Relaxed surfaces of LiCuZnTe2 (R3m)

Miller indices refer to the conventional cell with roughly a = 4.3 Å, c = 22.7 Å. A slab's termination, or an adsorbate's site, needn't be the most stable one. Unless it was free, the lattice is the bulk crystal's, which may come from another functional.

A (10-11) slab (4 Cu, 4 Li, 8 Te and 4 Zn atoms), relaxed in r2SCAN with the first 8 atoms held:
20
Lattice="4.3405 0 0 -2.1703 7.6442 0 0 0 27.6678" pbc="T T F"
Zn 0 1.328 11.28
Cu 2.17 3.407 12.205
Te 2.17 0.641 12.665
Li 0 5.535 13.121
Te 2.17 4.604 14.546
Zn 2.17 1.944 14.988
Cu 0 4.023 15.913
Te 0 1.257 16.373
Te 2.17 3.451 6.936
Zn 2.17 1.265 8.194
Cu 0 3.538 8.26
Te 0 0.003 9.017
Li 2.17 4.886 9.275
Te 0 3.975 10.857
Li 2.17 6.041 16.76
Li 2.17 0.424 18.118
Te 0 5.326 18.282
Zn 0 2.518 18.869
Cu 2.17 4.103 18.947
Te 2.17 1.97 20.293

A (11-20) slab (6 Cu, 6 Li, 12 Te and 6 Zn atoms), relaxed in r2SCAN with the first 10 atoms held:
30
Lattice="7.518 0 0 2.506 7.5409 0 0 0 25.1113" pbc="T T F"
Te 7.518 0.025 11.471
Zn 5.012 0.93 11.471
Cu 7.518 2.829 11.471
Te 5.012 3.626 11.471
Li 2.506 4.778 11.471
Te 3.759 0.025 13.641
Zn 1.253 0.93 13.641
Cu 3.759 2.829 13.641
Te 1.253 3.626 13.641
Li 6.265 4.778 13.641
Te 7.525 0.105 6.904
Te 5.038 3.494 6.915
Li 2.93 5.081 7.63
Zn 5.226 1.009 7.705
Cu 7.299 2.528 7.7
Li 6.254 4.668 9.139
Zn 1.158 0.863 9.206
Cu 3.897 2.93 9.187
Te 1.334 3.643 9.322
Te 6.151 7.452 9.395
Te 9.91 7.452 15.716
Te 5.093 3.643 15.79
Zn 4.917 0.863 15.905
Cu 7.656 2.93 15.924
Li 2.495 4.668 15.972
Zn 1.467 1.009 17.407
Cu 3.54 2.528 17.411
Li 6.689 5.081 17.481
Te 3.766 0.105 18.207
Te 1.278 3.494 18.196

A (10-11) slab (8 Cu, 8 Li, 16 Te and 8 Zn atoms), relaxed in r2SCAN with the first 16 atoms held:
40
Lattice="7.9464 0 0 2.3709 8.351 0 0 0 29.0927" pbc="T T F"
Te 5.022 3.086 12.263
Te 6.207 7.262 12.263
Zn 2.463 3.813 12.705
Zn 3.648 7.988 12.705
Cu 3.87 1.157 13.63
Cu 5.055 5.333 13.63
Te 1.209 1.913 14.089
Te 2.395 6.088 14.089
Li 6.51 2.664 14.546
Li 7.696 6.839 14.546
Te 5.022 0.83 15.971
Te 6.207 5.006 15.971
Zn 2.463 1.557 16.413
Zn 3.648 5.732 16.413
Cu 5.055 3.077 17.338
Cu 6.241 7.252 17.338
Li 2.945 3.681 7.95
Te 3.926 1.142 8.33
Te 5.119 5.321 8.33
Zn 1.806 1.648 9.677
Cu 4.791 3.157 9.722
Zn 3.057 6.003 9.691
Cu 5.525 7.457 9.785
Te 1.231 4.167 10.269
Te 7.899 0.016 10.401
Li 5.23 0.741 10.823
Li 6.512 4.955 10.805
Te 2.385 3.845 17.762
Te 3.59 7.997 17.779
Li 6.489 0.468 18.276
Li 7.634 4.525 18.277
Li 2.126 6.134 19.577
Te 7.447 6.911 19.641
Te 6.262 2.717 19.68
Zn 3.62 3.467 20.278
Cu 5.664 5.152 20.308
Cu 4.45 0.975 20.378
Zn 4.704 7.736 20.373
Te 2.353 1.635 21.614
Te 3.647 5.736 21.704

A (01-15) slab (5 Cu, 5 Li, 10 Te and 5 Zn atoms), relaxed in r2SCAN with the first 10 atoms held:
25
Lattice="4.3405 0 0 2.1703 9.8038 0 0 0 28.0027" pbc="T T F"
Li 4.341 7.874 11.517
Te 2.17 6.187 11.745
Cu 4.341 4.773 12.199
Zn 4.341 1.711 12.913
Te 2.17 0.215 13.299
Li 2.17 5.472 14.408
Te 4.341 3.785 14.636
Cu 2.17 2.371 15.09
Zn 4.341 9.113 15.804
Te 2.17 7.616 16.19
Te 2.17 5.046 7.542
Zn 4.341 6.389 8.08
Te 4.341 8.846 8.837
Cu 2.17 7.259 9.322
Zn 2.17 4.103 10.036
Li 2.17 9.779 10.258
Te 4.341 2.653 10.398
Li 4.341 3.248 17.38
Te 2.17 1.414 17.504
Cu 4.341 0.424 18.488
Zn 2.17 6.568 18.653
Te 4.341 5.159 19.302
Cu 4.341 7.594 19.934
Li 2.17 0.583 20.161
Te 2.17 8.822 20.611

A (01-18) slab (6 Cu, 6 Li, 12 Te and 6 Zn atoms), relaxed in r2SCAN with the first 15 atoms held:
30
Lattice="4.3405 0 0 0 12.5438 0 0 0 27.8812" pbc="T T F"
Te 2.17 3.709 11.545
Zn 0 11.628 11.65
Cu 0 2.229 11.661
Li 0 5.403 11.712
Te 2.17 10.083 11.68
Te 0 0.706 13.805
Te 0 7.079 13.94
Zn 2.17 8.624 13.909
Cu 2.17 11.768 13.92
Li 2.17 2.399 13.972
Te 2.17 10.245 16.064
Te 2.17 4.075 16.2
Zn 0 5.62 16.169
Cu 0 8.764 16.18
Li 0 11.939 16.232
Te 2.17 3.375 7.205
Zn 0 4.598 7.912
Te 0 6.804 9.24
Te 0 0.436 9.418
Cu 2.17 5.178 9.365
Zn 2.17 1.918 9.495
Li 2.17 8.283 9.663
Zn 2.17 2.372 18.295
Li 2.17 8.734 18.262
Te 0 7.189 18.372
Te 0 0.856 18.54
Cu 2.17 5.45 18.553
Cu 0 3.02 19.809
Li 0 5.627 20.546
Te 2.17 4.063 20.758

A (02-21) slab (6 Cu, 6 Li, 12 Te and 6 Zn atoms), relaxed in r2SCAN with the first 12 atoms held:
30
Lattice="4.3405 0 0 -2.1703 15.1337 0 0 0 25.0312" pbc="T T F"
Cu 2.17 2.508 10.409
Zn 2.17 8.13 10.876
Te 2.17 10.818 11.099
Li 0 4.347 11.819
Te 0 7.125 12.05
Cu 0 9.919 12.282
Zn 2.17 0.408 12.749
Te 2.17 3.095 12.972
Li 2.17 11.758 13.692
Te 2.17 14.536 13.923
Cu 0 2.196 14.155
Zn 0 7.819 14.622
Te 0 11.404 7.158
Zn 0 8.977 7.832
Te 2.17 7.557 8.257
Cu 2.17 11.112 8.481
Li 2.17 4.974 8.898
Te 0 3.386 9.02
Zn 0 0.962 9.757
Li 0 11.905 9.838
Te 0 14.753 10.199
Te 0 10.7 14.881
Cu 2.17 9.364 15.137
Li 2.17 4.331 15.489
Li 0 13.375 15.526
Te 2.17 7.009 15.943
Te 0 3.1 16.652
Zn 0 0.352 16.764
Cu 2.17 1.747 17.024
Te 0 14.487 17.917
